Relaxed crystal structures

WSe4 (C2/c), relaxed in r2SCAN+rVV10:
{"group": "C2/c", "cell": {"a": 12.979, "b": 5.736, "c": 6.195, "beta": 105.86}, "sites": [["W", "4e", 0, 0.0007, 0.25], ["Se", "8f", 0.159, 0.8982, 0.0922], ["Se", "8f", 0.0741, 0.331, 0.0412]]}

HfSe4 (C2/c), no spin, relaxed in r2SCAN+rVV10:
{"group": "C2/c", "cell": {"a": 13.601, "b": 5.641, "c": 6.899, "beta": 104.06}, "sites": [["Hf", "4e", 0, 0.0013, 0.25], ["Se", "8f", 0.1569, 0.9216, 0.0753], ["Se", "8f", 0.0919, 0.3144, 0.0426]]}

W2Se7 (P3m1), relaxed in r2SCAN+rVV10:
{"group": "P3m1", "cell": {"a": 6.75, "c": 10.557}, "sites": [["W", "3d", 0.1661, 0.8339, 0], ["W", "1c", "2/3", "1/3", -0.0016], ["Se", "1a", 0, 0, 0.1554], ["Se", "1a", 0, 0, 0.8449], ["Se", "3d", 0.5007, 0.4993, 0.1548], ["Se", "3d", 0.4992, 0.5008, 0.8443], ["Se", "3d", 0.177, 0.823, 0.4481], ["Se", "3d", 0.8231, 0.1769, 0.5486]]}

WSe3 (Ama2), relaxed in r2SCAN+rVV10:
{"group": "Ama2", "cell": {"a": 5.913, "b": 11.867, "c": 6.354}, "sites": [["W", "4b", 0.25, 0.0286, 0.2], ["Se", "4a", 0, 0, -0.0984], ["Se", "4b", 0.25, 0.1948, 0.3911], ["Se", "4b", 0.25, 0.8692, 0.4074]]}
